Relaxed surfaces of BaLaCuSe3 (Pnma)

Miller indices refer to the conventional cell with roughly a = 11.7 Å, b = 4.4 Å, c = 12.2 Å. A slab's termination, or an adsorbate's site, needn't be the most stable one. Unless it was free, the lattice is the bulk crystal's, which may come from another functional.

A (013) slab (16 Ba, 16 Cu, 16 La and 48 Se atoms), relaxed in r2SCAN+rVV10:
96
Lattice="11.7727 0 0 0 17.9377 0 0 0 26.9924" pbc="T T F"
Se 6.408 4.502 8.419
Ba 8.035 7.206 8.427
Se 11.251 13.471 8.419
Ba 9.624 16.175 8.427
Se 8.96 1.347 8.47
Cu 8.626 3.668 8.469
Se 8.699 10.316 8.47
Cu 9.033 12.637 8.469
Se 1.176 7.883 8.738
Se 4.711 16.852 8.738
La 5.847 1.632 8.76
La 0.04 10.601 8.76
Se 10.412 5.085 9.088
Se 7.247 14.053 9.088
Se 3.038 2.602 9.218
Se 2.849 11.571 9.218
Cu 2.854 0.262 9.338
Cu 3.032 9.231 9.338
Se 5.299 8.527 9.572
Se 0.587 17.496 9.572
La 11.745 2.515 9.669
Ba 3.581 5.791 9.696
La 5.914 11.484 9.669
Ba 2.305 14.76 9.696
Cu 8.731 0.743 10.823
Cu 8.928 9.712 10.823
La 11.6 7.141 11.346
La 6.059 16.11 11.346
Ba 8.027 4.148 11.477
Ba 9.632 13.117 11.477
Se 6.46 1.239 11.577
Se 8.511 7.363 11.571
Se 11.199 10.208 11.577
Se 9.148 16.332 11.571
Se 1.22 4.509 11.787
Se 4.666 13.478 11.787
Se 10.431 1.912 12.232
Se 7.228 10.881 12.232
Se 2.653 8.001 12.343
Se 3.233 16.969 12.343
Ba 3.601 2.349 12.586
Se 5.237 5.205 12.577
La 5.688 8.219 12.587
Ba 2.286 11.318 12.586
Se 0.649 14.174 12.577
La 0.198 17.188 12.587
Cu 2.941 5.71 13.138
Cu 2.946 14.678 13.138
Cu 8.827 6.476 13.854
Cu 8.832 15.444 13.854
Ba 8.172 0.867 14.406
La 11.574 3.966 14.405
Se 11.124 6.98 14.416
Ba 9.487 9.836 14.406
La 6.085 12.935 14.405
Se 6.535 15.949 14.416
Se 8.539 4.184 14.65
Se 9.12 13.153 14.65
Se 1.342 1.304 14.761
Se 4.545 10.273 14.761
Se 7.106 7.676 15.206
Se 10.553 16.644 15.206
Se 5.313 1.977 15.415
Se 2.624 4.822 15.422
Se 0.573 10.946 15.415
Se 3.262 13.791 15.422
Ba 2.141 8.037 15.516
Ba 3.745 17.006 15.516
La 5.714 5.044 15.646
La 0.172 14.013 15.646
Cu 3.042 2.473 16.169
Cu 2.845 11.442 16.169
La 0.028 0.701 17.323
Ba 9.467 6.394 17.297
La 5.859 9.67 17.323
Ba 8.192 15.363 17.297
Se 11.186 3.658 17.421
Se 6.473 12.627 17.421
Cu 8.918 2.954 17.655
Cu 8.741 11.923 17.655
Se 8.735 0.614 17.775
Se 8.924 9.583 17.775
Se 4.526 7.1 17.904
Se 1.36 16.069 17.904
La 5.926 1.584 18.233
La 11.733 10.553 18.233
Se 7.062 4.302 18.255
Se 10.597 13.271 18.255
Se 2.812 1.869 18.523
Cu 2.739 8.517 18.523
Se 3.074 10.838 18.523
Cu 3.147 17.486 18.523
Ba 2.149 4.979 18.565
Se 0.521 7.683 18.574
Ba 3.738 13.948 18.565
Se 5.365 16.652 18.574

A (101) slab (8 Ba, 8 Cu, 8 La and 24 Se atoms), relaxed in r2SCAN+rVV10:
48
Lattice="4.3852 0 0 0 16.9495 0 0 0 33.3316" pbc="T T F"
Se 1.096 16.687 8.322
Cu 3.289 0.792 8.357
Se 3.289 3.053 9.03
Ba 3.289 14.673 9.686
Se 1.096 12.126 9.803
Ba 3.289 6.025 9.983
La 1.096 1.8 10.629
Se 1.096 8.359 10.789
La 3.289 10.515 11.129
Se 1.096 4.731 11.877
Cu 1.096 13.224 11.966
Se 1.096 15.734 11.97
Se 3.289 1.706 12.846
Cu 3.289 4.178 12.888
Se 3.289 12.786 13.072
La 1.096 7.064 13.869
Se 3.289 9.149 13.865
La 3.289 15.77 14.047
Se 3.289 5.291 15.033
Ba 1.096 2.795 15.104
Ba 1.096 11.381 15.088
Se 1.096 14.55 15.815
Cu 3.289 9.035 16.371
Se 3.289 0.765 16.497
Se 1.096 8.007 16.834
Cu 1.096 16.687 16.96
Se 3.289 11.172 17.517
Ba 3.289 5.978 18.227
Ba 3.289 14.341 18.244
Se 1.096 3.482 18.298
La 1.096 9.952 19.285
La 3.289 1.709 19.463
Se 1.096 16.573 19.466
Se 1.096 12.936 20.259
Cu 1.096 4.594 20.444
Se 1.096 7.067 20.485
Se 3.289 9.988 21.361
Cu 3.289 12.498 21.365
Se 3.289 4.041 21.455
La 1.096 15.207 22.202
Se 3.289 0.414 22.542
La 3.289 6.973 22.703
Ba 1.096 2.747 23.348
Se 3.289 13.596 23.529
Ba 1.096 11.049 23.646
Se 1.096 5.72 24.302
Cu 1.096 7.98 24.974
Se 3.289 9.035 25.01

A (301) slab (12 Ba, 12 Cu, 12 La and 36 Se atoms), relaxed in r2SCAN+rVV10:
72
Lattice="4.3852 0 0 0 38.4291 0 0 0 27.445" pbc="T T F"
Se 3.289 7.703 8.321
Cu 1.096 0.768 8.515
Se 3.289 38.14 8.546
Se 1.096 23.454 8.592
Se 1.096 3.102 8.964
Se 1.096 27.364 9.134
La 1.096 6.096 9.426
La 3.289 25.209 9.566
Ba 1.096 16.687 9.689
Se 1.096 32.175 9.735
Ba 1.096 36.095 9.696
Se 3.289 14.158 9.763
Ba 3.289 29.593 10.099
Ba 3.289 10.2 10.179
Se 3.289 19.02 10.206
Cu 3.289 32.972 10.271
Cu 1.096 13.457 10.477
La 1.096 21.257 10.53
La 3.289 2.033 10.682
Se 3.289 5.133 11.355
Se 1.096 8.305 11.624
Se 3.289 22.973 11.579
Cu 1.096 27.402 11.558
Se 1.096 0.118 11.792
Se 3.289 34.757 11.807
Se 1.096 11.816 12.198
Cu 3.289 7.368 12.325
Se 3.289 26.565 12.363
Se 1.096 29.717 12.648
Se 1.096 15.845 12.694
La 1.096 32.872 12.913
La 3.289 13.752 13.034
Se 1.096 20.601 13.514
Ba 3.289 18.226 13.645
Ba 1.096 24.406 13.592
Cu 1.096 1.515 13.749
Cu 3.289 21.7 13.696
Ba 1.096 4.989 13.8
Se 3.289 2.614 13.931
Ba 3.289 37.238 13.853
La 1.096 9.463 14.411
La 3.289 28.772 14.532
Se 3.289 7.37 14.751
Se 3.289 31.927 14.797
Cu 1.096 15.847 15.12
Se 1.096 35.079 15.082
Se 3.289 11.399 15.247
Se 1.096 26.887 15.638
Se 3.289 23.097 15.653
Se 3.289 14.91 15.821
Se 1.096 0.242 15.866
Cu 3.289 34.243 15.887
Se 1.096 18.082 16.09
La 1.096 21.182 16.763
La 3.289 1.958 16.915
Cu 3.289 9.758 16.968
Se 1.096 4.195 17.239
Cu 1.096 28.672 17.174
Ba 1.096 13.015 17.266
Ba 1.096 32.051 17.346
Se 1.096 9.057 17.682
Ba 3.289 25.549 17.749
Se 3.289 29.469 17.71
Ba 3.289 6.528 17.756
La 1.096 36.435 17.879
La 3.289 17.119 18.019
Se 3.289 34.28 18.311
Se 3.289 20.113 18.481
Cu 3.289 22.447 18.93
Se 1.096 23.504 18.899
Se 3.289 38.191 18.853
Se 1.096 15.512 19.124

A (310) slab (16 Ba, 16 Cu, 16 La and 48 Se atoms), relaxed in r2SCAN+rVV10:
96
Lattice="12.1938 0 0 0 17.6541 0 0 0 29.5741" pbc="T T F"
Se 8.348 5.048 8.026
Se 2.291 10.913 8.155
Ba 12.108 12.73 9.034
La 10.049 6.832 9.436
Se 10.146 15.462 9.368
Se 11.197 9.647 9.495
Se 3.43 3.375 9.635
Se 0.779 6.219 9.901
Cu 8.594 3.896 10.01
Cu 3.019 12.058 10.012
Ba 0.206 3.152 10.185
Ba 5.898 5.496 10.243
La 1.906 8.959 10.251
Se 7.847 8.239 10.826
Se 2.434 14.18 10.823
La 8.297 17.211 10.802
Se 7.049 2.315 10.872
Cu 2.638 5.025 11.229
Se 5.413 16.61 11.276
Cu 9.84 14.313 11.366
Se 4.22 10.691 11.503
Ba 5.957 13.384 11.56
Se 9.961 4.846 11.668
La 4.202 1.631 11.817
Ba 0.161 16.012 11.994
La 10.011 9.98 12.13
Se 10.499 1.058 12.187
Se 3.58 6.961 12.325
Se 11.346 12.737 12.274
Cu 8.655 6.742 12.541
Cu 3.565 15.51 12.56
Se 1.816 3.453 12.942
Se 0.707 9.46 12.965
Se 8.491 15.306 13.013
La 2.19 12.106 13.181
Ba 0.087 6.225 13.254
Ba 6.007 8.83 13.389
La 8.377 3.015 13.467
Se 7.911 11.554 13.61
Se 6.809 5.576 13.742
Se 2.556 17.415 13.765
Cu 9.681 17.233 13.99
Cu 2.572 8.304 14.187
Se 4.353 13.956 14.265
Se 5.453 2.287 14.428
Se 9.731 8.051 14.354
La 3.898 4.921 14.623
Ba 6.126 16.666 14.638
Ba 0.029 1.645 14.936
La 9.995 13.39 14.951
Se 11.55 16.024 15.146
Se 3.634 10.261 15.221
Se 10.45 4.356 15.309
Cu 8.669 10.007 15.387
Cu 3.584 1.078 15.584
Se 8.653 0.897 15.81
Se 0.713 12.736 15.832
Se 1.814 6.757 15.964
La 2.28 15.297 16.107
Ba 12.104 9.482 16.185
Ba 6.184 12.086 16.32
La 8.287 6.206 16.393
Se 2.394 3.005 16.561
Se 6.804 8.852 16.609
Se 7.913 14.859 16.633
Cu 9.662 2.801 17.014
Cu 2.558 11.569 17.033
Se 9.676 11.351 17.249
Se 5.249 5.574 17.301
La 3.914 8.331 17.444
Se 4.402 17.253 17.387
Ba 6.258 2.299 17.58
La 10.299 16.681 17.757
Se 3.864 13.466 17.906
Ba 12.054 4.927 18.014
Se 10.316 7.621 18.071
Cu 3.743 3.998 18.209
Se 11.51 1.702 18.298
Cu 8.735 13.286 18.346
Se 1.75 10.073 18.749
Se 0.952 15.997 18.702
La 2.2 1.101 18.772
Se 8.531 4.132 18.751
La 8.003 9.353 19.323
Ba 11.995 12.815 19.331
Ba 6.303 15.159 19.39
Cu 9.116 6.254 19.562
Cu 2.497 14.416 19.564
Se 6.876 12.093 19.673
Se 9.527 14.937 19.939
Se 5.1 8.665 20.079
La 3.952 11.48 20.138
Se 4.049 2.85 20.206
Ba 6.011 5.582 20.54
Se 8.387 7.398 21.419
Se 2.251 13.263 21.549

A (113) slab (16 Ba, 16 Cu, 16 La and 48 Se atoms), relaxed in r2SCAN+rVV10:
96
Lattice="12.5629 0 0 4.5922 17.3399 0 0 0 27.5884" pbc="T T F"
Se 12.614 1.855 7.98
Se 4.822 13.566 8.656
Se 8.701 11.828 8.907
La 5.291 16.551 8.879
Cu 7.16 13.631 9.023
Se 8.132 15.784 9.045
Se 11.881 16.717 9.008
Se 5.411 7.089 9.072
Ba 9.546 1.656 9.223
La 10.557 14.083 9.203
Ba 5.798 10.446 9.307
Se 10.491 4.63 9.648
Cu 13.703 15.322 9.564
Ba 4.698 1.333 9.678
Cu 11.529 6.709 9.708
Ba 13.09 9.806 9.741
Se 13.393 13.003 9.687
Se 6.991 3.537 9.866
Se 10.132 8.58 9.877
Cu 5.151 4.99 10.063
Se 13.823 6.726 10.126
La 13.297 3.791 10.209
La 8.102 6.445 10.184
Se 15.519 16.369 10.716
Se 1.598 0.919 11.149
La 16.105 13.476 11.382
Se 3.208 10.447 11.463
Se 3.605 3.998 11.645
La 9.124 10.913 11.772
Se 6.989 8.805 11.912
Cu 12.445 12.65 11.919
Cu 10.203 3.973 11.979
Ba 3.914 7.332 11.959
Se 6.391 12.497 12.023
Se 10.27 13.78 12.072
Ba 7.61 15.581 12.411
Ba 12.542 16.182 12.362
Se 9.178 1.806 12.542
Se 12.007 10.315 12.703
Se 5.339 0.629 12.759
Cu 3.231 1.758 12.771
La 6.555 3.458 12.847
Ba 11.652 7.08 12.787
Cu 5.283 10.431 12.752
Se 8.693 5.649 13.017
Se 12.366 3.892 13.079
La 12.016 0.871 13.257
Se 14.034 13.5 13.643
Se 4.652 15.337 13.945
La 14.641 10.626 14.332
Se 14.291 7.604 14.509
Se 5.401 5.847 14.571
La 7.538 8.038 14.742
Cu 8.81 1.066 14.836
Ba 2.442 4.417 14.802
Cu 10.863 9.738 14.818
Se 8.755 10.868 14.829
Se 2.086 1.181 14.885
Se 4.915 9.69 15.046
Ba 6.144 12.654 15.226
Ba 11.075 13.255 15.178
Se 8.415 15.056 15.516
Ba 10.179 4.164 15.629
Cu 3.891 7.523 15.609
Se 12.295 16.34 15.565
Se 7.105 2.692 15.676
Cu 6.24 16.187 15.669
La 4.97 0.583 15.817
Se 10.489 7.498 15.943
Se 10.885 1.05 16.126
La 15.144 15.36 16.206
Se 12.496 10.578 16.439
Se 15.73 12.468 16.872
La 5.991 5.052 17.405
La 13.36 7.705 17.379
Se 12.834 4.771 17.462
Cu 8.943 6.507 17.525
Se 3.961 2.916 17.711
Se 7.103 7.959 17.723
Ba 1.003 1.69 17.847
Cu 2.565 4.788 17.88
Se 3.603 6.867 17.941
Ba 9.396 10.163 17.91
Se 5.292 15.834 17.901
Cu 4.983 13.515 18.024
Ba 8.296 1.051 18.281
Ba 4.548 9.841 18.365
La 8.129 14.754 18.386
Se 8.683 4.407 18.517
Se 10.554 13.052 18.543
Se 6.804 12.12 18.58
Cu 11.526 15.205 18.565
La 13.395 12.286 18.709
Se 9.985 17.008 18.681
Se 13.863 15.271 18.933
Se 14.043 9.641 19.608

A (212) slab (16 Ba, 16 Cu, 16 La and 48 Se atoms), relaxed in r2SCAN+rVV10:
96
Lattice="14.6805 0 0 5.2397 14.0768 0 0 0 29.2444" pbc="T T F"
Se 14.707 10.533 8.066
La 8.657 3.614 8.706
Se 7.563 0.977 9.009
Se 4.806 11.84 9.328
Cu 13.874 8.953 9.52
Se 11.213 2.551 9.655
Ba 12.852 5.475 9.715
La 17.01 10.068 9.736
Se 6.108 4.453 9.763
Ba 7.867 12.492 9.83
Se 15.098 2.934 10.01
Se 15.46 7.286 10.007
Cu 5.79 9.805 10.029
Se 9.604 5.902 10.215
Se 4.484 7.884 10.314
Ba 13.043 12.047 10.275
Cu 9.553 0.949 10.411
Ba 2.933 5.072 10.458
La 13.32 0.522 10.571
Se 16.128 12.931 10.641
Se 11.96 8.918 10.881
Se 7.933 9.676 11.014
Cu 1.85 1.776 11.431
La 6.201 1.972 11.472
La 7.075 6.842 11.608
Se 10.25 13.279 11.859
Cu 10.949 7.031 12.026
Se 6.332 13.793 12.29
Cu 3.561 7.865 12.598
Se 3.57 2.766 12.739
Ba 10.196 3.687 12.668
La 14.411 8.232 12.671
Se 8.558 0.82 12.811
Se 16.895 9.958 12.755
Se 12.775 5.642 12.887
Ba 5.393 10.798 12.93
Se 12.387 1.352 13.286
Ba 10.245 10.284 13.296
Se 6.952 4.224 13.381
Ba 14.937 3.4 13.544
Se 16.694 6.136 13.483
Se 13.464 11.166 13.52
Cu 12.094 13.243 13.491
La 16 12.819 13.6
Se 9.32 7.177 13.847
Se 5.445 7.826 14.13
Cu 19.411 14.053 14.152
La 3.376 0.183 14.35
La 4.484 5.088 14.894
Cu 8.369 5.295 15.093
Se 7.654 11.522 15.115
Se 18.459 12.171 15.397
La 11.78 6.529 15.644
Ba 7.603 1.871 15.7
Se 14.315 8.182 15.724
Cu 15.686 6.105 15.753
Se 11.086 13.211 15.761
Se 0.907 1.047 15.863
Ba 17.535 9.064 15.948
Se 10.153 3.92 15.958
Ba 7.706 8.55 16.315
Se 13.982 4.451 16.433
Se 15.004 13.706 16.358
Se 4.289 2.505 16.506
Se 10.885 9.39 16.49
Ba 12.344 1.584 16.577
La 13.369 11.115 16.573
Cu 9.539 11.483 16.647
Se 6.768 5.555 16.954
Cu 16.831 12.317 17.219
Se 2.85 6.068 17.386
La 6.024 12.506 17.636
La 1.659 3.299 17.773
Cu 6.01 3.495 17.813
Se 5.166 9.672 18.231
Se 15.819 10.43 18.363
Se 11.652 6.417 18.603
La 9.22 4.749 18.673
Ba 4.927 0.199 18.786
Cu 12.987 4.322 18.834
Se 8.615 11.464 18.93
Ba 14.737 7.301 18.97
Se 18.176 13.445 19.03
Se 7.442 2.337 19.235
Cu 7.309 9.543 19.215
Se 12.32 12.061 19.237
Ba 5.232 6.856 19.415
Se 1.752 0.818 19.482
La 10.77 9.28 19.508
Ba 14.928 13.873 19.529
Se 11.327 2.721 19.59
Cu 13.905 10.394 19.724
Se 8.293 7.508 19.917
Se 14.977 4.294 20.235
La 13.883 1.657 20.538
Se 13.072 8.815 21.178

A (112) slab (12 Ba, 12 Cu, 12 La and 36 Se atoms), relaxed in r2SCAN+rVV10 with the first 32 atoms held:
72
Lattice="12.5629 0 0 3.0614 14.705 0 0 0 26.4935" pbc="T T F"
Cu 5.371 10.629 11.244
Ba 3.969 7.452 11.295
Se 12.003 10.49 11.308
Se 1.605 0.922 11.475
Se 14.019 13.783 11.611
Cu 10.253 4.076 11.842
Se 3.622 4.215 11.778
Ba 11.655 7.253 11.791
Se 8.652 5.921 12.366
Se 9.138 2.108 12.836
La 6.521 3.811 12.808
Se 12.413 4.257 12.934
La 14.62 11.104 12.897
Cu 3.206 2.101 12.988
Ba 11.016 13.749 13.061
Se 5.366 1.02 13.23
Se 8.728 11.388 13.263
Ba 6.139 13.364 13.432
Cu 10.888 10.308 13.505
La 12.037 1.304 13.596
Se 14.244 8.151 13.56
La 7.573 8.597 13.685
Se 4.956 10.301 13.658
Se 5.441 6.487 14.127
Ba 2.439 5.155 14.702
Se 10.472 8.193 14.715
Cu 3.841 8.332 14.652
Se 3.136 13.331 14.883
Se 12.488 11.486 15.019
Cu 8.722 1.779 15.25
Se 2.091 1.918 15.186
Ba 10.124 4.956 15.199
Se 13.765 13.026 8.004
Se 2.976 2.812 8.093
Ba 13.2 9.754 8.441
Se 10.217 8.269 8.712
Cu 11.641 6.352 8.883
Se 10.719 4.215 9.38
Se 13.926 6.718 9.395
La 8.389 6.11 9.538
Ba 9.311 1.231 9.566
Cu 4.478 3.809 9.576
Se 6.824 3.565 9.73
La 3.549 13.205 9.674
Se 10.238 13.564 9.865
Ba 4.579 0.747 9.953
La 1.217 3.805 10.102
Se 6.483 12.46 10.148
Cu 12.484 12.615 10.052
Se 3.205 10.379 10.2
La 9.066 10.864 10.356
Se 6.939 8.654 10.678
Se 7.155 3.754 15.816
La 5.028 1.544 16.138
Se 10.889 2.029 16.294
Se 10.672 14.653 16.346
La 12.876 8.603 16.391
Cu 4.671 14.498 16.441
Ba 9.515 11.661 16.54
Se 6.917 13.549 16.629
Se 7.269 8.843 16.764
La 13.606 13.908 16.82
Cu 9.616 8.599 16.918
Ba 4.783 11.177 16.927
La 5.705 6.298 16.955
Se 12.73 5.691 17.098
Se 3.375 8.194 17.114
Cu 2.452 6.056 17.611
Se 3.876 4.139 17.782
Ba 0.894 2.654 18.053
Se 11.118 9.596 18.4
Se 3.39 14.087 18.49

A (210) slab (12 Ba, 12 Cu, 12 La and 36 Se atoms), relaxed in r2SCAN+rVV10:
72
Lattice="12.1938 0 0 0 14.6805 0 0 0 27.4289" pbc="T T F"
Se 10.048 2.326 7.974
Se 8.243 9.666 7.974
Se 2.72 0.301 9.28
Se 3.377 7.641 9.28
Cu 9.748 0.78 9.672
La 8.261 3.7 9.677
Cu 8.542 8.121 9.672
La 10.03 11.041 9.677
Ba 0.179 7.29 9.772
Ba 5.918 14.63 9.772
Se 5.337 3.048 10.082
Se 0.759 10.388 10.082
Ba 0.259 2.181 10.282
Se 7.004 6.409 10.268
Ba 5.838 9.522 10.282
Se 11.287 13.749 10.268
La 4.172 5.546 11.144
La 1.925 12.886 11.144
Cu 3.503 1.641 11.158
Cu 2.594 8.982 11.158
Se 10.499 4.858 11.282
Se 7.791 12.199 11.282
Se 8.376 1.382 11.485
Se 9.915 8.722 11.485
Se 1.76 7.118 12.526
Se 4.336 14.458 12.526
Se 2.525 3.323 12.617
Se 3.572 10.663 12.617
Cu 9.668 3.053 12.743
Cu 8.623 10.393 12.743
La 8.378 6.511 12.931
La 9.912 13.851 12.931
Ba 6.079 2.442 13.372
Ba 0.018 9.782 13.372
Se 11.544 1.658 13.589
Se 6.747 8.998 13.589
Se 5.447 5.683 13.84
Se 0.65 13.023 13.84
Ba 12.176 4.899 14.056
Ba 6.115 12.239 14.056
La 2.282 0.829 14.498
La 3.815 8.17 14.498
Cu 3.571 4.287 14.686
Cu 2.526 11.628 14.686
Se 8.622 4.017 14.811
Se 9.669 11.357 14.811
Se 7.857 0.222 14.903
Se 10.433 7.563 14.903
Se 2.279 5.958 15.944
Se 3.818 13.298 15.944
Se 4.402 2.482 16.147
Se 1.695 9.822 16.147
La 10.269 1.795 16.285
Cu 9.6 5.699 16.271
La 8.022 9.135 16.285
Cu 8.691 13.039 16.271
Ba 6.356 5.159 17.147
Ba 11.935 12.499 17.147
Se 0.907 0.932 17.161
Se 5.19 8.272 17.161
Se 11.434 4.292 17.347
Se 6.856 11.633 17.347
Ba 6.275 0.05 17.657
Ba 12.015 7.391 17.657
La 2.164 3.64 17.752
Cu 3.651 6.56 17.757
La 3.933 10.98 17.752
Cu 2.445 13.9 17.757
Se 8.817 7.039 18.149
Se 9.474 14.379 18.149
Se 3.951 5.014 19.455
Se 2.146 12.355 19.455

A (011) slab (12 Ba, 12 Cu, 12 La and 36 Se atoms), relaxed in r2SCAN+rVV10:
72
Lattice="11.7727 0 0 0 12.9584 0 0 0 27.8419" pbc="T T F"
Se 11.176 5.794 8.149
Se 6.483 12.273 8.149
Se 10.636 0.448 8.429
Cu 8.846 5.398 8.38
Se 7.023 6.927 8.429
Cu 8.813 11.877 8.38
Ba 3.819 0.869 8.872
Ba 2.068 7.348 8.872
La 11.403 3.238 9.515
La 6.256 9.717 9.515
Se 8.398 3.414 9.62
Se 9.261 9.893 9.62
Se 2.807 4.266 9.7
Se 3.079 10.745 9.7
La 5.825 4.912 10.168
La 0.061 11.391 10.168
Ba 8.063 0.508 10.834
Ba 9.596 6.987 10.834
Se 1.354 1.069 11.071
Se 4.532 7.549 11.071
Se 5.322 2.032 11.445
Se 0.564 8.511 11.445
Cu 3.036 2.806 11.687
Cu 2.85 9.285 11.687
Cu 8.854 3.758 11.996
Cu 8.805 10.237 11.996
Se 11.177 4.434 12.268
Se 6.482 10.913 12.268
Se 7.208 5.468 12.71
Se 10.451 11.947 12.71
Ba 2.193 6.005 12.843
Ba 3.694 12.484 12.843
La 11.637 1.754 13.635
La 6.022 8.233 13.635
Se 8.536 1.98 13.739
Se 9.123 8.459 13.739
Se 2.649 3.015 14.102
Se 3.237 9.494 14.102
La 5.751 3.241 14.207
La 0.136 9.72 14.207
Ba 9.58 5.469 14.999
Ba 8.079 11.948 14.999
Se 4.565 6.006 15.132
Se 1.322 12.485 15.132
Se 5.291 0.562 15.574
Se 0.595 7.041 15.574
Cu 2.968 1.237 15.846
Cu 2.918 7.716 15.846
Cu 8.922 2.189 16.155
Cu 8.737 8.668 16.155
Se 11.208 2.963 16.397
Se 6.451 9.443 16.397
Se 7.24 3.926 16.771
Se 10.419 10.405 16.771
Ba 2.177 4.488 17.008
Ba 3.709 10.967 17.008
La 11.712 0.083 17.674
La 5.947 6.562 17.674
Se 8.694 0.729 18.142
Se 8.965 7.208 18.142
Se 2.512 1.582 18.221
Se 3.375 8.061 18.221
La 5.517 1.757 18.327
La 0.369 8.236 18.327
Ba 9.705 4.126 18.97
Ba 7.954 10.606 18.97
Se 4.749 4.547 19.412
Se 1.137 11.027 19.412
Cu 2.926 6.076 19.462
Cu 2.96 12.555 19.462
Se 0.596 5.681 19.693
Se 5.29 12.16 19.693

A (001) slab (4 Ba, 4 Cu, 4 La and 12 Se atoms), relaxed in r2SCAN+rVV10 with the first 8 atoms held:
24
Lattice="4.3852 0 0 0 11.7727 0 0 0 28.1058" pbc="T T F"
La 3.289 0.153 11.824
Se 1.096 6.455 12.264
Se 1.096 10.468 13.326
Ba 1.096 3.693 13.997
Ba 3.289 8.08 14.109
Se 3.289 1.305 14.78
Se 3.289 5.318 15.842
La 1.096 11.62 16.282
Ba 3.289 2.477 8.269
Se 1.096 4.797 8.61
Se 1.096 0.706 9.704
La 3.289 6.213 10.292
Se 3.289 9.153 10.352
Cu 1.096 3.039 10.495
Cu 1.096 8.792 11.428
Se 3.289 3.317 11.574
Se 1.096 8.456 16.532
Cu 3.289 2.981 16.678
Cu 3.289 8.734 17.61
Se 1.096 2.62 17.754
La 1.096 5.56 17.813
Se 3.289 11.067 18.402
Se 3.289 6.976 19.496
Ba 1.096 9.295 19.837

A (311) slab (16 Ba, 16 Cu, 16 La and 48 Se atoms), relaxed in r2SCAN+rVV10 with the first 48 atoms held:
96
Lattice="12.9584 0 0 -4.452 17.0836 0 0 0 29.7816" pbc="T T F"
La 9.748 9.703 12.349
Se 0.469 14.694 12.403
Cu 9.249 6.01 12.591
Cu 2.77 5.914 12.692
Se 12.388 0.983 12.753
Se 6.949 14.275 12.843
Ba 6.055 7.335 12.913
Ba -2.544 15.904 12.939
Se -2.539 12.572 13.065
La 9.69 2.255 13.389
Se 7.534 4.386 13.404
Se 2.94 11.804 13.351
Se 6.908 0.736 13.534
La 4.753 2.868 13.549
Se 7.05 10.402 13.587
Se -0.429 9.634 13.873
Ba -0.424 6.302 13.999
Ba 3.935 14.871 14.025
Se 3.042 7.931 14.095
Se 2.055 4.139 14.185
Cu 7.22 16.292 14.246
Cu 0.741 16.196 14.347
Se 9.521 7.512 14.535
La 0.243 12.503 14.589
Se 3.437 0.6 15.247
La 8.264 12.694 15.193
Cu 7.765 9.001 15.435
Cu 1.286 8.904 15.536
Se 10.904 3.973 15.596
Se 9.917 0.182 15.687
Ba 0.424 1.811 15.783
Ba 4.571 10.325 15.757
Se -4.023 15.562 15.908
La 8.206 5.245 16.233
Se 6.05 7.377 16.247
Se 1.456 14.794 16.194
Se 5.424 3.727 16.378
La 3.269 5.858 16.393
Se 5.566 13.393 16.431
Se -1.913 12.625 16.717
Ba -1.908 9.292 16.843
Ba 6.903 0.778 16.869
Se 1.558 10.921 16.938
Se 0.571 7.13 17.029
Cu 10.188 2.199 17.089
Cu 3.709 2.102 17.19
Se 8.037 10.503 17.378
La -1.241 15.493 17.432
Se 10.414 4.682 8.039
Se 5.966 1.941 8.62
Se 2.14 11.595 9.742
Se -3.748 14.852 9.722
Ba 7.493 4.409 9.762
La 11.216 6.648 9.874
Cu 10.446 3.394 9.954
Ba -0.954 12.893 10.029
Se -1.274 9.717 10.167
Cu 4.644 2.827 10.296
Se 9.269 1.419 10.517
La 6.407 0.053 10.707
Se 3.989 14.889 10.665
La 6.705 16.208 10.707
Se 8.466 7.498 10.754
Se 1.074 6.663 10.972
Ba 1.248 3.396 11.118
Ba 5.136 12.008 11.079
Se 4.509 4.992 11.226
Se 3.519 1.1 11.439
Cu 2.148 13.238 11.498
La 1.434 9.494 11.645
Cu 8.847 13.596 11.606
Se 11.076 4.536 11.926
Se 1.883 3.577 17.855
La 7.072 15.703 18.136
Cu -0.341 11.6 18.175
Se 9.44 7.013 18.343
Cu 6.358 11.958 18.284
Se 8.449 3.121 18.556
Ba 11.71 4.717 18.664
Ba 3.37 13.188 18.702
Se 11.884 1.45 18.809
Se 4.492 0.615 19.028
La 6.552 8.06 19.075
La 1.802 8.989 19.074
Se 4.517 10.308 19.117
Se 3.689 6.694 19.264
Cu 8.315 5.285 19.485
Se -3.178 15.479 19.615
Cu 2.512 4.719 19.828
Ba 9.46 12.303 19.752
La 1.742 1.464 19.908
Ba 5.465 3.704 20.02
Se 6.366 13.601 20.04
Se -0.704 10.344 20.059
Se 6.992 6.172 21.162
Se 2.544 3.43 21.743
